Relaxed crystal structures

Cd4ZnS5 (I-4), relaxed in r2SCAN:
{"group": "I-4", "cell": {"a": 9.119, "c": 5.782}, "sites": [["Zn", "2a", 0, 0, 0], ["Cd", "8g", 0.2046, 0.3984, -0.0002], ["S", "2d", 0, 0.5, 0.75], ["S", "8g", 0.0924, 0.1896, 0.2323]]}

Mg2Zn3SeS4 (Cm), relaxed in r2SCAN:
{"group": "Cm", "cell": {"a": 20.356, "b": 3.923, "c": 5.565, "beta": 105.69}, "sites": [["Zn", "2a", 0, 0, 0], ["Zn", "2a", 0.2005, 0, 0.173], ["Mg", "2a", 0.3978, 0, 0.3959], ["Mg", "2a", 0.5971, 0, 0.596], ["Zn", "2a", 0.8036, 0, 0.7994], ["S", "2a", 0.4981, 0, 0.2334], ["Se", "2a", 0.7035, 0, 0.4367], ["S", "2a", 0.902, 0, 0.6594], ["S", "2a", 0.098, 0, 0.8545], ["S", "2a", 0.2986, 0, 0.0299]]}
